Relaxed structures from a DFT study of O on Te's site at the intrinsic stacking fault on (111) in CdTe (F-43m)

They can include metastable forms and reference structures, such as a clean host or a free molecule. Learned potentials proposed many of the starting structures, and made any amorphous part.

A guest at one site (Cd60OTe59), relaxed in r2SCAN:
120
Lattice="13.9106 -8.0313 0 0 16.0625 0 0 0 18.9464" pbc="T T T"
Cd 11.619 -4.031 0.028
Cd 4.649 -0.007 0.027
Cd 2.318 4.031 0.027
Cd 6.928 4.001 0.028
Cd 13.898 8.025 0.027
Cd 2.318 12.079 0.028
Te 6.965 -4.018 2.808
Te 9.282 -0.006 2.809
Te 11.582 4.013 2.808
Te 0.002 8.042 2.808
Te 4.635 8.042 2.809
Te 9.266 8.025 2.809
Te 11.64 -4.043 2.881
Te 4.639 0 2.875
Te 2.318 4.019 2.875
Te 6.908 3.989 2.881
Te 13.908 8.031 2.875
Te 2.318 12.103 2.881
Cd 6.973 -1.348 3.78
Cd 11.604 -1.34 3.772
Cd 9.266 2.669 3.772
Cd 13.906 2.689 3.772
Cd 2.318 6.714 3.78
Cd 6.943 6.691 3.772
Cd 11.574 6.683 3.78
Cd 4.641 10.72 3.772
Cd 9.281 10.7 3.772
Cd 2.318 -1.282 3.9
Cd 0.048 2.65 3.901
Cd 4.589 2.651 3.901
Te 6.968 -1.346 6.618
Te 11.614 -1.339 6.621
Te 9.261 2.658 6.621
Te 13.899 2.697 6.621
Te 2.318 6.709 6.618
Te 6.932 6.693 6.622
Te 11.578 6.685 6.618
Te 4.647 10.729 6.621
Te 9.285 10.69 6.621
Te 2.318 -1.229 6.771
Te 0.094 2.623 6.772
Te 4.541 2.623 6.771
Cd 11.605 -6.701 7.587
Cd 4.637 -2.661 7.588
Cd 9.291 -2.687 7.553
Cd 6.941 1.33 7.587
Cd 11.592 1.339 7.593
Cd 0.014 5.348 7.588
Cd 4.622 5.348 7.588
Cd 9.255 5.344 7.553
Cd 13.908 5.371 7.587
Cd 2.318 9.391 7.553
Cd 6.955 9.371 7.593
Cd 2.318 1.338 8.14
Te 11.754 -6.692 10.428
Te 9.299 -2.692 10.401
Te 4.553 -2.536 10.428
O 2.317 1.338 10.425
Te 6.79 1.339 10.428
Te 11.591 1.339 10.442
Te 0.08 5.212 10.428
Te 4.554 5.211 10.428
Te 9.246 5.339 10.401
Te 2.318 9.4 10.402
Te 6.955 9.37 10.442
Te 0.081 13.526 10.428
Cd 2.316 -0.82 11.181
Cd 0.447 2.417 11.18
Cd 4.186 2.417 11.181
Cd 9.359 -5.384 11.344
Cd 11.661 -1.397 11.344
Cd 6.971 -1.349 11.337
Cd 9.186 2.647 11.344
Cd 6.883 6.633 11.344
Cd 2.317 6.713 11.337
Cd 11.573 6.683 11.337
Cd 0.015 10.798 11.344
Cd 4.62 10.798 11.344
Te 2.318 -1.244 14.068
Te 0.082 2.63 14.068
Te 4.554 2.63 14.068
Te 9.301 -5.37 14.193
Te 6.979 -1.352 14.191
Te 11.619 -1.355 14.192
Te 9.245 2.661 14.192
Te 2.318 6.721 14.192
Te 6.927 6.677 14.192
Te 11.567 6.679 14.191
Te 0 10.741 14.192
Te 4.636 10.741 14.192
Cd 11.657 -6.692 15.092
Cd 4.604 -2.621 15.092
Cd 6.89 1.339 15.092
Cd 11.592 1.339 15.119
Cd 0.031 5.298 15.091
Cd 4.604 5.298 15.092
Cd 6.955 9.37 15.119
Cd 0.032 13.441 15.092
Cd 9.3 -2.692 15.153
Cd 2.318 1.338 15.249
Cd 9.247 5.339 15.153
Cd 2.318 9.401 15.153
Te 11.614 -6.689 17.956
Te 4.623 -2.66 17.956
Te 9.297 -2.69 17.998
Te 6.934 1.343 17.956
Te 11.592 1.339 17.964
Te 0.007 5.334 17.956
Te 4.629 5.334 17.956
Te 9.25 5.341 17.998
Te 2.318 9.397 17.999
Te 6.955 9.37 17.964
Te 0.014 13.403 17.956
Te 2.318 1.339 18.06
Cd 6.945 -4.008 18.904
Cd 9.262 0.006 18.905
Cd 11.602 4.023 18.904
Cd 0.001 8.019 18.904
Cd 4.636 8.019 18.905
Cd 9.285 8.037 18.905

A guest at one site (Cd60OTe59), relaxed in r2SCAN:
120
Lattice="13.9106 -8.0313 0 0 16.0625 0 0 0 18.9464" pbc="T T T"
Te 6.953 -4.011 2.84
Te 11.596 -4.015 2.84
Te 0.027 0.017 2.76
Te 4.636 0.003 2.819
Te 9.245 0.017 2.761
Te 2.32 4.015 2.818
Te 6.952 4.015 2.819
Te 11.587 4.016 2.84
Te 0.002 8.028 2.84
Te 4.636 8 2.76
Te 9.27 8.028 2.84
Te 2.32 12.051 2.84
Cd 11.561 -1.32 3.749
Cd 11.622 6.711 3.749
Cd 4.636 10.674 3.749
Cd 9.273 -5.354 3.783
Cd 2.314 -1.323 3.791
Cd 6.959 -1.323 3.791
Cd 0.011 2.667 3.791
Cd 4.636 2.677 3.772
Cd 9.262 2.667 3.791
Cd 2.333 6.689 3.791
Cd 6.939 6.689 3.791
Cd -0.001 10.709 3.783
Te 9.273 -5.354 6.629
Te 2.321 -1.303 6.644
Te 6.952 -1.303 6.644
Te 11.578 -1.33 6.6
Te 0.031 2.662 6.644
Te 4.636 2.677 6.626
Te 9.241 2.662 6.644
Te 2.347 6.673 6.644
Te 6.926 6.673 6.644
Te 11.605 6.701 6.601
Te 0 10.708 6.629
Te 4.637 10.693 6.6
Cd 11.601 -6.688 7.577
Cd 9.265 -2.672 7.577
Cd 13.901 -2.672 7.55
Cd 11.583 1.344 7.577
Cd 9.283 5.36 7.55
Cd 2.318 9.36 7.577
Cd 6.955 9.359 7.576
Cd 0.009 13.391 7.577
Cd 4.636 13.375 7.55
Cd 2.36 1.363 7.683
Cd 6.913 1.363 7.683
Cd 4.636 5.306 7.683
Te 11.605 -6.68 10.427
Te 9.255 -2.671 10.427
Te 13.897 -2.67 10.401
Te 11.577 1.351 10.427
Te 9.285 5.361 10.401
Te 2.314 9.351 10.427
Te 6.958 9.351 10.427
Te 0.017 13.391 10.427
Te 4.636 13.371 10.401
Te 2.408 1.39 10.557
Te 6.864 1.391 10.557
Te 4.636 5.25 10.557
Cd 9.273 -5.355 11.382
Cd 2.336 -1.335 11.383
Cd 6.936 -1.334 11.382
Cd 11.582 -1.334 11.364
Cd 0.012 2.691 11.383
Cd 9.26 2.691 11.383
Cd 2.312 6.674 11.382
Cd 6.96 6.675 11.383
Cd 11.6 6.697 11.364
Cd -0.001 10.708 11.383
Cd 4.636 10.698 11.364
Cd 4.636 2.677 11.909
Te 9.272 -5.354 14.231
Te 11.567 -1.325 14.212
Te 2.398 -1.2 14.222
Te 6.873 -1.2 14.222
Te 0.159 2.677 14.222
O 4.636 2.677 14.195
Te 9.112 2.678 14.222
Te 13.909 2.677 14.231
Te 2.396 6.554 14.222
Te 6.875 6.554 14.222
Te 11.615 6.706 14.212
Te 4.636 10.681 14.212
Cd 2.767 1.598 14.95
Cd 6.504 1.598 14.95
Cd 4.635 4.835 14.95
Cd 11.672 -6.657 15.137
Cd 13.896 -2.67 15.141
Cd 9.2 -2.624 15.137
Cd 11.509 1.375 15.137
Cd 9.286 5.363 15.141
Cd 2.327 9.281 15.137
Cd 6.945 9.281 15.137
Cd 0.071 13.437 15.137
Cd 4.635 13.37 15.141
Te 2.395 1.384 17.83
Te 6.876 1.385 17.83
Te 4.636 5.265 17.83
Te 11.607 -6.676 17.982
Te 4.636 -2.674 17.991
Te 9.25 -2.67 17.982
Te 11.574 1.355 17.982
Te 0.001 5.354 17.991
Te 9.271 5.354 17.991
Te 2.312 9.348 17.982
Te 6.96 9.348 17.982
Te 0.021 13.392 17.982
Cd 0.07 0.042 18.837
Cd 9.201 0.042 18.837
Cd 4.636 7.949 18.837
Cd 11.586 -3.997 18.94
Cd 4.636 0.023 18.924
Cd 13.891 -0.004 18.94
Cd 2.337 4.006 18.923
Cd 6.935 4.006 18.924
Cd 11.596 4.034 18.941
Cd 9.291 8.027 18.941
Cd 2.331 12.034 18.94
Cd 6.941 12.034 18.941

A guest at one site (Cd60OTe59), relaxed in r2SCAN:
120
Lattice="13.9106 -8.0313 0 0 16.0625 0 0 0 18.9464" pbc="T T T"
Cd 9.29 -0.008 0.005
Cd 13.896 8.023 0.005
Cd 4.637 8.05 0.005
Cd 4.637 0.052 0.108
Cd 2.364 3.99 0.108
Cd 6.91 3.99 0.108
Te 6.96 -4.003 2.835
Te 11.6 -4.025 2.835
Te 0.005 0.004 2.841
Te 9.268 0.004 2.841
Te 11.584 4.007 2.835
Te 0.012 8.03 2.835
Te 4.637 8.026 2.841
Te 9.261 8.03 2.835
Te 2.314 12.059 2.835
Te 4.637 0.117 2.977
Te 2.418 3.958 2.977
Te 6.855 3.959 2.977
Cd 9.274 -5.353 3.802
Cd 2.336 -1.332 3.795
Cd 6.937 -1.333 3.795
Cd 11.591 -1.337 3.763
Cd 0.013 2.69 3.795
Cd 9.26 2.691 3.795
Cd 2.314 6.675 3.796
Cd 6.96 6.676 3.795
Cd 11.593 6.694 3.763
Cd 0 10.709 3.802
Cd 4.637 10.708 3.763
Cd 4.637 2.678 4.353
Te 9.273 -5.354 6.647
Te 11.576 -1.33 6.606
Te 2.384 -1.19 6.632
Te 6.888 -1.19 6.632
Te 0.161 2.66 6.632
O 4.636 2.677 6.636
Te 9.112 2.661 6.632
Te 2.413 6.562 6.632
Te 6.86 6.562 6.632
Te 11.606 6.701 6.607
Te -0.001 10.709 6.647
Te 4.636 10.692 6.607
Cd 2.768 1.6 7.397
Cd 6.505 1.599 7.397
Cd 4.637 4.835 7.397
Cd 4.636 -2.677 7.524
Cd -0.001 5.354 7.524
Cd 9.273 5.355 7.524
Cd 11.672 -6.67 7.554
Cd 9.213 -2.619 7.553
Cd 11.511 1.361 7.554
Cd 2.338 9.29 7.554
Cd 6.934 9.29 7.554
Cd 0.059 13.444 7.553
Te 2.4 1.386 10.278
Te 6.872 1.386 10.278
Te 4.636 5.259 10.278
Te 11.615 -6.684 10.403
Te 9.253 -2.661 10.402
Te 13.898 -2.671 10.38
Te 11.567 1.347 10.403
Te 9.285 5.361 10.381
Te 2.322 9.344 10.403
Te 6.95 9.344 10.403
Te 0.019 13.402 10.402
Te 4.636 13.371 10.381
Cd 9.273 -5.355 11.334
Cd 2.346 -1.285 11.299
Cd 6.925 -1.285 11.3
Cd 0.061 2.674 11.299
Cd 9.211 2.674 11.3
Cd 2.35 6.64 11.3
Cd 6.921 6.64 11.3
Cd -0.001 10.708 11.334
Cd 11.586 -1.336 11.361
Cd 11.597 6.696 11.361
Cd 4.636 10.701 11.361
Cd 4.636 2.677 11.463
Te 9.273 -5.354 14.185
Te 11.618 -1.353 14.21
Te 2.318 -1.317 14.167
Te 6.955 -1.317 14.167
Te 0.018 2.666 14.167
Te 9.255 2.666 14.167
Te 2.337 6.682 14.167
Te 6.936 6.682 14.167
Te 11.566 6.678 14.211
Te 0 10.708 14.185
Te 4.637 10.738 14.211
Te 4.636 2.677 14.276
Cd 11.6 -6.693 15.127
Cd 9.27 -2.67 15.127
Cd 11.584 1.338 15.127
Cd 2.322 9.363 15.128
Cd 6.951 9.363 15.128
Cd 0.003 13.393 15.128
Cd 4.637 -2.634 15.168
Cd 2.306 1.332 15.191
Cd 6.967 1.332 15.191
Cd 0.037 5.333 15.168
Cd 9.236 5.333 15.168
Cd 4.636 5.368 15.191
Te 9.283 -2.678 17.977
Te 4.637 -2.621 18.028
Te 2.316 1.338 18.036
Te 6.958 1.338 18.036
Te 11.598 1.332 17.977
Te 0.048 5.327 18.028
Te 9.226 5.327 18.028
Te 4.637 5.358 18.036
Te 13.902 5.353 17.977
Te 2.322 9.379 17.977
Te 6.953 9.379 17.977
Te 11.586 9.364 17.977
Cd 6.956 -4.003 18.933
Cd 11.603 -4.021 18.933
Cd 11.582 4.01 18.933
Cd 0.011 8.026 18.933
Cd 9.264 8.026 18.933
Cd 2.319 12.06 18.933

A guest at one site (Cd60OTe59), relaxed in r2SCAN:
120
Lattice="13.9106 -8.0313 0 0 16.0625 0 0 0 18.9464" pbc="T T T"
Te 0.074 0.044 2.675
Te 4.56 0.045 2.675
Te 2.318 3.928 2.675
Te 11.593 -4.017 2.819
Te 9.253 0.015 2.823
Te 13.906 -0.023 2.823
Te 6.952 4.015 2.819
Te 11.613 4.025 2.823
Te 4.639 8.008 2.823
Te 9.291 8.046 2.823
Te 2.318 12.05 2.819
Te 6.932 12.056 2.823
Cd 6.884 -1.298 3.691
Cd 2.317 6.612 3.692
Cd 11.661 6.734 3.691
Cd 9.27 -5.334 3.773
Cd 2.317 -1.319 3.76
Cd 11.572 -1.345 3.773
Cd 0.015 2.668 3.759
Cd 4.621 2.669 3.76
Cd 9.276 2.697 3.773
Cd 6.973 6.686 3.773
Cd 0.015 10.696 3.773
Cd 4.62 10.696 3.773
Te 9.275 -5.351 6.619
Te 2.318 -1.336 6.6
Te 6.92 -1.319 6.564
Te 11.59 -1.342 6.619
Te 0.002 2.675 6.6
Te 4.633 2.675 6.6
Te 9.271 2.68 6.619
Te 2.318 6.653 6.564
Te 6.956 6.689 6.62
Te 11.626 6.712 6.564
Te 0.003 10.709 6.62
Te 4.632 10.709 6.62
Cd 9.241 -2.659 7.541
Cd 9.305 5.372 7.541
Cd 2.318 9.333 7.541
Cd 11.601 -6.69 7.584
Cd 4.629 -2.67 7.585
Cd 2.318 1.338 7.558
Cd 6.945 1.341 7.584
Cd 11.592 1.338 7.567
Cd 0.002 5.344 7.584
Cd 4.634 5.344 7.584
Cd 6.955 9.37 7.567
Cd 0.007 13.392 7.584
Te 11.62 -6.678 10.441
Te 4.609 -2.661 10.441
Te 9.26 -2.67 10.397
Te 2.319 1.339 10.414
Te 11.592 1.338 10.416
Te 6.927 1.353 10.441
Te 0 5.322 10.441
Te 4.636 5.322 10.441
Te 9.286 5.361 10.397
Te 2.318 9.355 10.397
Te 6.955 9.37 10.417
Te 0.027 13.402 10.441
Cd 9.278 -5.35 11.362
Cd 6.949 -1.336 11.376
Cd 11.589 -1.345 11.362
Cd 9.269 2.682 11.362
Cd 2.318 6.685 11.376
Cd 6.957 6.686 11.362
Cd 11.597 6.696 11.376
Cd 0.006 10.709 11.362
Cd 4.63 10.709 11.363
Cd 2.318 -1.292 11.467
Cd 0.04 2.653 11.467
Cd 4.597 2.654 11.468
Te 9.279 -5.357 14.215
Te 6.943 -1.332 14.22
Te 11.596 -1.344 14.215
Te 9.266 2.675 14.215
Te 2.317 6.679 14.22
Te 6.949 6.688 14.215
Te 11.602 6.699 14.22
Te 0.001 10.715 14.215
Te 4.634 10.715 14.216
Te 2.318 -1.226 14.34
Te 0.097 2.621 14.34
Te 4.538 2.62 14.341
Cd 11.604 -6.676 15.171
Cd 9.263 -2.672 15.152
Cd 13.901 -2.696 15.171
Cd 11.591 1.338 15.173
Cd 6.942 1.356 15.171
Cd 4.645 5.335 15.171
Cd 9.282 5.359 15.152
Cd 2.317 9.359 15.153
Cd 6.954 9.37 15.173
Cd 0.02 13.387 15.171
Cd 4.615 13.387 15.171
Cd 2.317 1.338 15.706
Te 11.75 -6.704 18.007
Te 9.254 -2.666 17.996
Te 4.565 -2.534 18.007
O 2.317 1.339 17.989
Te 6.794 1.328 18.007
Te 11.59 1.338 18.018
Te 0.088 5.222 18.007
Te 4.546 5.221 18.007
Te 9.29 5.365 17.997
Te 2.317 9.349 17.997
Te 6.953 9.37 18.018
Te 0.068 13.529 18.007
Cd 0.448 0.26 18.748
Cd 4.185 0.26 18.748
Cd 2.316 3.496 18.748
Cd 6.888 -3.962 18.926
Cd 11.588 -4.014 18.912
Cd 9.192 0.031 18.925
Cd 6.957 4.018 18.912
Cd 11.657 4.069 18.926
Cd 0.012 7.947 18.926
Cd 4.622 7.946 18.926
Cd 9.351 8.062 18.926
Cd 2.317 12.044 18.913

A guest at one site (Cd60OTe59), relaxed in r2SCAN:
120
Lattice="13.9106 -8.0313 0 0 16.0625 0 0 0 18.9464" pbc="T T T"
Cd 11.585 -4.032 0.01
Cd 4.625 0.017 0.01
Cd 9.274 0.001 0.016
Cd 2.326 3.999 0.011
Cd 11.612 4.019 0.01
Cd 4.637 8.032 0.016
Cd 9.286 8.048 0.01
Cd 2.299 12.05 0.009
Cd -0.001 0.001 0.554
Te 11.683 -4.146 2.845
Te 6.938 -4.005 2.831
O -0.001 0 2.836
Te 4.476 -0.012 2.845
Te 2.226 3.885 2.846
Te 6.971 4.026 2.831
Te 11.659 4.161 2.846
Te 0 8.013 2.831
Te 9.433 8.019 2.846
Te 2.25 12.192 2.845
Te 9.273 0.001 2.858
Te 4.636 8.032 2.858
Cd 1.867 -1.078 3.592
Cd -0.001 2.158 3.592
Cd 12.041 6.953 3.593
Cd 9.272 -5.352 3.745
Cd 4.638 2.679 3.746
Cd 0 10.708 3.746
Cd 11.606 -1.42 3.764
Cd 6.875 -1.308 3.763
Cd 9.337 2.731 3.764
Cd 2.304 6.61 3.763
Cd 7.034 6.723 3.764
Cd 4.572 10.763 3.763
Te 2.24 -1.294 6.466
Te -0.001 2.588 6.466
Te 11.668 6.737 6.467
Te 9.28 -5.358 6.599
Te 11.585 -1.362 6.608
Te 6.937 -1.321 6.608
Te 4.629 2.673 6.6
Te 9.296 2.683 6.609
Te 2.324 6.669 6.608
Te 6.971 6.71 6.608
Te -0.001 10.717 6.6
Te 4.612 10.715 6.608
Cd 4.567 -2.637 7.473
Cd -0.001 5.275 7.474
Cd 9.341 5.393 7.475
Cd 11.608 -6.703 7.559
Cd 9.251 -2.69 7.562
Cd 2.3 1.329 7.559
Cd 11.613 1.327 7.562
Cd 6.953 1.364 7.562
Cd 4.657 5.341 7.562
Cd 2.295 9.358 7.562
Cd 6.955 9.395 7.562
Cd -0.001 13.406 7.559
Te 4.605 -2.659 10.348
Te -0.001 5.318 10.348
Te 9.304 5.372 10.349
Te 11.594 -6.694 10.405
Te 9.263 -2.687 10.413
Te 2.315 1.337 10.405
Te 11.604 1.335 10.413
Te 6.95 1.352 10.414
Te 4.646 5.344 10.413
Te 2.305 9.366 10.413
Te 6.958 9.383 10.413
Te -0.001 13.388 10.405
Cd 11.604 -1.357 11.337
Cd 6.932 -1.341 11.337
Cd 9.282 2.697 11.337
Cd 2.305 6.674 11.336
Cd 6.976 6.691 11.337
Cd 4.627 10.729 11.337
Cd 9.284 -5.361 11.398
Cd 2.309 -1.333 11.381
Cd -0.001 2.667 11.381
Cd 4.624 2.671 11.398
Cd 11.6 6.697 11.38
Cd -0.001 10.721 11.397
Te 2.317 -1.338 14.234
Te 6.957 -1.348 14.191
Te 11.599 -1.332 14.191
Te 0 2.677 14.234
Te 9.264 2.681 14.191
Te 2.31 6.7 14.191
Te 6.953 6.683 14.191
Te 11.592 6.694 14.234
Te 4.646 10.712 14.191
Te 9.319 -5.38 14.256
Te 4.59 2.651 14.256
Te -0.001 10.761 14.256
Cd 9.283 -2.679 15.149
Cd 6.948 1.331 15.148
Cd 11.588 1.348 15.148
Cd 4.626 5.352 15.149
Cd 2.321 9.38 15.148
Cd 6.962 9.363 15.149
Cd 4.645 -2.682 15.168
Cd 9.265 5.35 15.168
Cd 0 5.365 15.168
Cd 11.641 -6.721 15.263
Cd 2.269 1.311 15.264
Cd -0.001 13.442 15.262
Te 4.629 -2.671 18.005
Te 9.283 -2.677 17.998
Te 6.949 1.332 17.998
Te 11.588 1.348 17.998
Te 0 5.346 18.005
Te 4.627 5.354 17.998
Te 9.281 5.36 18.005
Te 2.322 9.379 17.998
Te 6.961 9.364 17.998
Te 11.69 -6.748 18.132
Te 2.22 1.283 18.133
Te 0 13.5 18.132
Cd 6.952 -4.012 18.932
Cd 6.959 4.019 18.932
Cd 0 8.029 18.932
